Relaxed structures from a DFT study of one Cu atom on free-standing pristine monolayer 1T-HfS2

They can include metastable forms and reference structures, such as a clean host or a free molecule. Learned potentials proposed many of the starting structures, and made any amorphous part.

A slab (CuHf16S32, net moment 1 μB), relaxed in r2SCAN+rVV10:
49
Lattice="14.5334 0 0 -7.2667 12.5863 0 0 0 17" pbc="T T F"
S 0.912 2.623 6.819
S 4.542 2.625 6.823
S 8.171 2.624 6.823
S 11.801 2.623 6.819
S -0.909 5.764 6.823
S 2.727 5.767 6.816
S 6.356 5.766 6.822
S 9.986 5.767 6.812
S -2.73 8.919 6.821
S 0.912 8.919 6.824
S 4.542 8.911 6.819
S 8.169 8.911 6.816
S -4.54 12.068 6.817
S -0.909 12.067 6.814
S 2.72 12.068 6.819
S 6.356 12.063 6.823
Hf -0.91 1.619 8.217
Hf 2.751 1.591 8.24
Hf 9.958 1.592 8.24
Hf 6.355 7.832 8.238
Hf -0.911 7.868 8.241
Hf -6.324 10.991 8.215
Hf 4.502 10.994 8.217
Hf 6.357 1.574 8.28
Hf -2.732 4.732 8.263
Hf 0.91 4.736 8.265
Hf 4.537 4.72 8.281
Hf 8.174 4.723 8.279
Hf -4.535 7.859 8.26
Hf 2.716 7.86 8.266
Hf -2.715 11.014 8.262
Hf 0.893 11.011 8.265
S 4.533 0.523 9.697
S 8.18 0.524 9.698
S -0.911 3.66 9.71
S 2.719 3.666 9.698
S 6.357 3.672 9.724
S 9.994 3.667 9.697
S -2.722 6.823 9.696
S 0.9 6.822 9.699
S 4.543 6.825 9.698
S 8.172 6.825 9.695
S -4.553 9.97 9.707
S -0.911 9.958 9.697
S 2.733 9.971 9.711
S 0.958 0.555 9.752
S 11.755 0.554 9.753
S 6.358 9.906 9.751
Cu 6.357 12.063 10.188

A slab (CuHf16S32, net moment 1 μB), relaxed in r2SCAN+rVV10:
49
Lattice="14.5334 0 0 -7.2667 12.5863 0 0 0 17" pbc="T T F"
S 0.965 2.656 6.614
S 11.747 2.656 6.614
S 6.356 11.996 6.611
S 4.557 2.644 6.716
S 8.155 2.644 6.715
S -0.911 5.752 6.69
S 2.751 5.774 6.714
S 6.355 5.768 6.729
S 9.962 5.774 6.713
S -2.734 8.913 6.703
S 0.913 8.912 6.703
S 4.549 8.89 6.714
S 8.163 8.89 6.715
S -4.559 12.071 6.69
S -0.91 12.071 6.703
S 2.737 12.071 6.69
Hf 13.621 1.574 7.776
Hf 2.762 1.584 8.123
Hf 9.951 1.585 8.123
Hf 0.935 4.748 8.122
Hf 11.778 4.75 8.123
Hf -0.909 7.87 8.128
Hf -2.723 11.011 8.129
Hf 0.905 11.013 8.128
Hf 4.53 10.975 8.122
Hf 8.184 10.977 8.122
Hf 6.356 1.574 8.152
Hf 4.55 4.728 8.188
Hf 8.163 4.727 8.186
Hf 2.723 7.867 8.152
Hf 6.357 7.858 8.185
Hf 9.989 7.868 8.151
S 0.891 0.533 9.537
S 11.824 0.535 9.535
S -0.911 3.656 9.537
S 4.533 0.525 9.575
S 8.18 0.524 9.575
S 2.692 3.655 9.596
S 6.357 3.661 9.615
S 10.019 3.656 9.596
S -2.723 6.815 9.574
S 0.901 6.815 9.574
S 4.53 6.825 9.613
S 8.183 6.826 9.613
S -4.546 9.972 9.575
S -0.911 9.965 9.582
S 2.725 9.972 9.576
S 6.356 9.999 9.594
Cu -0.907 1.576 10.389

A slab (CuHf16S32, net moment 1 μB), relaxed in r2SCAN+rVV10:
49
Lattice="14.5334 0 0 -7.2667 12.5863 0 0 0 17" pbc="T T F"
S 0.906 2.58 6.829
S 4.542 2.585 6.821
S 8.173 2.585 6.815
S 11.804 2.585 6.821
S -0.915 5.726 6.82
S 2.728 5.726 6.821
S 6.359 5.729 6.825
S 9.987 5.729 6.824
S -2.731 8.872 6.815
S 0.906 8.868 6.823
S 4.544 8.872 6.815
S 8.173 8.872 6.827
S -4.547 12.015 6.821
S -0.915 12.023 6.824
S 2.728 12.023 6.824
S 6.36 12.015 6.821
Hf 2.762 1.509 8.22
Hf 13.584 1.51 8.22
Hf 0.906 4.719 8.221
Hf 4.569 4.696 8.241
Hf 11.777 4.696 8.241
Hf 8.173 10.939 8.245
Hf 0.906 10.971 8.241
Hf 6.369 1.53 8.265
Hf 9.977 1.529 8.265
Hf 8.173 4.678 8.282
Hf -0.914 7.836 8.264
Hf 2.726 7.836 8.264
Hf 6.355 7.826 8.282
Hf 9.991 7.826 8.282
Hf -2.718 10.962 8.265
Hf 4.53 10.962 8.265
S 4.531 0.488 9.712
S 8.173 0.475 9.699
S 11.815 0.488 9.712
S 6.35 3.628 9.699
S 9.996 3.628 9.699
S -2.722 6.771 9.698
S 0.906 6.765 9.711
S 4.535 6.771 9.698
S 8.173 6.776 9.726
S -4.545 9.928 9.7
S -0.903 9.926 9.699
S 2.716 9.926 9.699
S 6.357 9.928 9.7
S 0.906 0.423 9.756
S -0.963 3.659 9.756
S 2.775 3.659 9.756
Cu 0.906 2.578 10.185

A slab (CuHf16S32, net moment 1 μB), relaxed in r2SCAN+rVV10:
49
Lattice="14.5334 0 0 -7.2667 12.5863 0 0 0 17" pbc="T T F"
Cu -0.885 1.536 6.594
S 4.556 2.597 7.411
S 8.212 2.597 7.411
S -0.882 5.712 7.414
S 2.743 5.732 7.405
S 6.385 5.743 7.416
S 10.024 5.732 7.405
S -2.706 8.88 7.38
S 0.941 8.88 7.381
S 4.574 8.892 7.42
S 8.193 8.891 7.42
S -4.545 12.049 7.404
S -0.883 12.041 7.36
S 2.78 12.049 7.405
S 6.384 12.047 7.444
S 0.905 2.59 7.46
S 11.862 2.59 7.46
Hf 6.385 1.548 8.828
Hf -4.515 7.842 8.837
Hf 2.751 7.84 8.839
Hf -0.883 7.85 8.812
Hf -2.689 10.981 8.805
Hf 0.922 10.979 8.805
Hf 2.788 1.536 8.86
Hf 9.979 1.536 8.86
Hf -2.712 4.735 8.878
Hf 0.945 4.735 8.88
Hf 4.57 4.698 8.862
Hf 8.197 4.7 8.862
Hf 6.384 7.834 8.865
Hf -6.302 10.955 8.87
Hf 4.535 10.957 8.872
Hf -0.882 1.558 9.22
S 4.584 0.484 10.269
S 8.184 0.484 10.269
S 2.742 3.634 10.289
S 6.385 3.636 10.295
S 10.029 3.634 10.288
S -2.689 6.823 10.281
S 0.924 6.823 10.282
S 4.561 6.796 10.289
S 8.208 6.796 10.289
S -4.488 9.938 10.293
S -0.882 9.944 10.254
S 2.724 9.938 10.294
S 6.386 9.953 10.29
S 0.999 0.472 10.369
S 11.77 0.471 10.37
S -0.882 3.716 10.405
